Relaxed surfaces of Ca3Co8Ge8Na2 (I4/mmm)

Miller indices refer to the conventional cell with roughly a = 3.9 Å, c = 45.1 Å. A slab's termination, or an adsorbate's site, needn't be the most stable one. Unless it was free, the lattice is the bulk crystal's, which may come from another functional.

A (001) slab (Ca3Co8Ge8Na2), relaxed in r2SCAN+rVV10:
21
Lattice="3.9215 0 0 0 3.9215 0 0 0 35.0752" pbc="T T F"
Na 0 0 7.513
Ge 1.961 1.961 8.641
Co 1.961 0 9.869
Co 0 1.961 9.869
Ge 0 0 11.065
Ca 1.961 1.961 12.424
Ge 0 0 13.772
Co 1.961 0 14.977
Co 0 1.961 14.977
Ge 1.961 1.961 16.195
Ca 0 0 17.538
Ge 1.961 1.961 18.881
Co 1.961 0 20.098
Co 0 1.961 20.098
Ge 0 0 21.303
Ca 1.961 1.961 22.652
Ge 0 0 24.01
Co 1.961 0 25.206
Co 0 1.961 25.206
Ge 1.961 1.961 26.434
Na 0 0 27.562
